Relaxed surfaces of Sm2Cu2Tl (P4/mbm)

Miller indices refer to the conventional cell with roughly a = 7.7 Å, c = 3.8 Å. A slab's termination, or an adsorbate's site, needn't be the most stable one. Unless it was free, the lattice is the bulk crystal's, which may come from another functional.

A (201) slab (12 Cu, 12 Sm and 6 Tl atoms), relaxed in RPBE:
30
Lattice="7.8314 0 0 0 10.9929 0 0 0 22.2313" pbc="T T F"
Cu 4.897 3.335 7.882
Cu 6.85 8.831 7.882
Sm 5.253 0.353 8.132
Sm 6.494 5.849 8.132
Tl 7.817 2.681 8.313
Tl 3.93 8.178 8.313
Sm 2.503 5.032 8.843
Sm 1.413 10.529 8.843
Cu 2.94 2.114 8.886
Cu 0.976 7.611 8.886
Cu 6.943 0.553 10.442
Cu 4.804 6.05 10.442
Sm 5.222 3.06 10.729
Sm 6.525 8.557 10.729
Tl 0 5.414 11.116
Tl 3.916 10.91 11.116
Sm 1.306 2.271 11.502
Sm 2.61 7.767 11.502
Cu 3.027 4.778 11.789
Cu 0.889 10.274 11.789
Cu 6.856 3.217 13.346
Cu 4.891 8.713 13.346
Sm 6.418 0.298 13.388
Sm 5.329 5.795 13.388
Tl 3.901 2.649 13.918
Tl 0.014 8.146 13.918
Sm 1.337 4.978 14.099
Sm 2.578 10.475 14.099
Cu 0.981 1.996 14.35
Cu 2.935 7.493 14.35

A (201) slab with H added as an adsorbate (12 Cu, 1 H, 12 Sm and 6 Tl atoms), relaxed in RPBE with the first 16 atoms held:
31
Lattice="7.8314 0 0 0 10.9929 0 0 0 22.2313" pbc="T T F"
Cu 4.897 3.335 6.632
Cu 6.85 8.831 6.632
Sm 5.253 0.353 6.882
Sm 6.494 5.849 6.882
Tl 7.817 2.681 7.063
Tl 3.93 8.178 7.063
Cu 2.94 2.114 7.636
Sm 2.503 5.032 7.593
Cu 0.976 7.611 7.636
Sm 1.413 10.529 7.593
Cu 6.943 0.553 9.192
Cu 4.804 6.05 9.192
Sm 5.222 3.06 9.479
Sm 6.525 8.557 9.479
Tl 0 5.414 9.866
Tl 3.916 10.91 9.866
Sm 1.317 2.292 10.214
Sm 2.599 7.753 10.238
Cu 3.035 4.772 10.532
Cu 0.901 10.266 10.496
Cu 6.894 3.209 12.056
Sm 5.319 5.772 12.131
Cu 4.898 8.707 12.083
Sm 6.532 0.276 12.233
Tl 3.895 2.607 12.641
Tl 0.009 8.053 12.605
Sm 1.353 4.914 12.829
Sm 2.491 10.473 12.862
Cu 2.921 7.496 13.066
Cu 0.943 1.953 13.156
H 0.547 0.427 13.815

A (201) slab with H added as an adsorbate (12 Cu, 1 H, 12 Sm and 6 Tl atoms), relaxed in RPBE with the first 16 atoms held:
31
Lattice="7.8314 0 0 0 10.9929 0 0 0 22.2313" pbc="T T F"
Cu 4.897 3.335 6.632
Cu 6.85 8.831 6.632
Sm 5.253 0.353 6.882
Sm 6.494 5.849 6.882
Tl 7.817 2.681 7.063
Tl 3.93 8.178 7.063
Cu 2.94 2.114 7.636
Sm 2.503 5.032 7.593
Cu 0.976 7.611 7.636
Sm 1.413 10.529 7.593
Cu 6.943 0.553 9.192
Cu 4.804 6.05 9.192
Sm 5.222 3.06 9.479
Sm 6.525 8.557 9.479
Tl 0 5.414 9.866
Tl 3.916 10.91 9.866
Sm 1.301 2.253 10.204
Sm 2.607 7.767 10.252
Cu 3.022 4.76 10.515
Cu 0.874 10.253 10.516
Sm 6.406 0.303 12.127
Sm 5.295 5.83 12.142
Cu 4.873 8.751 12.084
Cu 6.819 3.277 12.186
Tl 3.876 2.655 12.627
Tl 7.826 8.173 12.672
Sm 1.333 5.027 12.845
Sm 2.51 10.534 12.83
Cu 0.977 2.081 13.136
Cu 2.922 7.55 13.117
H 7.7 3.393 13.684

A (201) slab with OH added as an adsorbate (12 Cu, 1 H, 1 O, 12 Sm and 6 Tl atoms), relaxed in RPBE with the first 16 atoms held:
32
Lattice="7.8314 0 0 0 10.9929 0 0 0 22.2313" pbc="T T F"
Cu 4.897 3.335 6.632
Cu 6.85 8.831 6.632
Sm 5.253 0.353 6.882
Sm 6.494 5.849 6.882
Tl 7.817 2.681 7.063
Tl 3.93 8.178 7.063
Cu 2.94 2.114 7.636
Sm 2.503 5.032 7.593
Cu 0.976 7.611 7.636
Sm 1.413 10.529 7.593
Cu 6.943 0.553 9.192
Cu 4.804 6.05 9.192
Sm 5.222 3.06 9.479
Sm 6.525 8.557 9.479
Tl 0 5.414 9.866
Tl 3.916 10.91 9.866
Sm 1.329 2.278 10.21
Sm 2.613 7.747 10.255
Cu 0.92 10.3 10.519
Cu 3.048 4.779 10.577
Cu 6.862 3.104 11.962
Sm 6.429 0.261 12.116
Cu 4.9 8.678 12.082
Sm 5.409 5.786 12.326
Tl 3.891 2.612 12.625
Tl 0.089 8.274 12.574
Sm 2.629 10.461 12.831
Cu 1.019 1.953 13.024
Sm 1.205 4.967 12.955
Cu 2.924 7.45 13.068
O 6.951 5.176 14.002
H 6.671 4.423 14.55

A (201) slab with OH added as an adsorbate (12 Cu, 1 H, 1 O, 12 Sm and 6 Tl atoms), relaxed in RPBE with the first 16 atoms held:
32
Lattice="7.8314 0 0 0 10.9929 0 0 0 22.2313" pbc="T T F"
Cu 4.897 3.335 6.632
Cu 6.85 8.831 6.632
Sm 5.253 0.353 6.882
Sm 6.494 5.849 6.882
Tl 7.817 2.681 7.063
Tl 3.93 8.178 7.063
Cu 2.94 2.114 7.636
Sm 2.503 5.032 7.593
Cu 0.976 7.611 7.636
Sm 1.413 10.529 7.593
Cu 6.943 0.553 9.192
Cu 4.804 6.05 9.192
Sm 5.222 3.06 9.479
Sm 6.525 8.557 9.479
Tl 0 5.414 9.866
Tl 3.916 10.91 9.866
Sm 1.319 2.268 10.238
Sm 2.603 7.766 10.246
Cu 3.036 4.766 10.507
Cu 0.891 10.267 10.508
Cu 6.903 3.226 12.052
Sm 5.305 5.761 12.131
Cu 4.904 8.724 12.085
Sm 6.562 0.278 12.307
Tl 7.829 7.963 12.523
Tl 3.926 2.601 12.661
Sm 1.389 4.988 12.813
Sm 2.444 10.496 12.896
Cu 2.944 7.537 13.084
Cu 1.041 2.168 13.161
O 0.422 0.07 14.02
H 0.232 0.013 14.97

A (201) slab with OH added as an adsorbate (12 Cu, 1 H, 1 O, 12 Sm and 6 Tl atoms), relaxed in RPBE with the first 16 atoms held:
32
Lattice="7.8314 0 0 0 10.9929 0 0 0 22.2313" pbc="T T F"
Cu 4.897 3.335 6.632
Cu 6.85 8.831 6.632
Sm 5.253 0.353 6.882
Sm 6.494 5.849 6.882
Tl 7.817 2.681 7.063
Tl 3.93 8.178 7.063
Cu 2.94 2.114 7.636
Sm 2.503 5.032 7.593
Cu 0.976 7.611 7.636
Sm 1.413 10.529 7.593
Cu 6.943 0.553 9.192
Cu 4.804 6.05 9.192
Sm 5.222 3.06 9.479
Sm 6.525 8.557 9.479
Tl 0 5.414 9.866
Tl 3.916 10.91 9.866
Sm 2.592 7.747 10.238
Sm 1.307 2.288 10.253
Cu 0.896 10.276 10.526
Cu 3.026 4.784 10.591
Sm 6.414 0.275 12.122
Cu 6.848 3.203 12.063
Sm 5.336 5.796 12.115
Cu 4.897 8.702 12.07
Tl 3.899 2.573 12.61
Tl 0.016 8.155 12.632
Sm 2.588 10.457 12.831
Cu 0.964 1.927 13.042
Cu 2.924 7.495 13.033
Sm 1.308 4.936 13.235
O 1.419 4.979 15.317
H 1.473 4.944 16.278
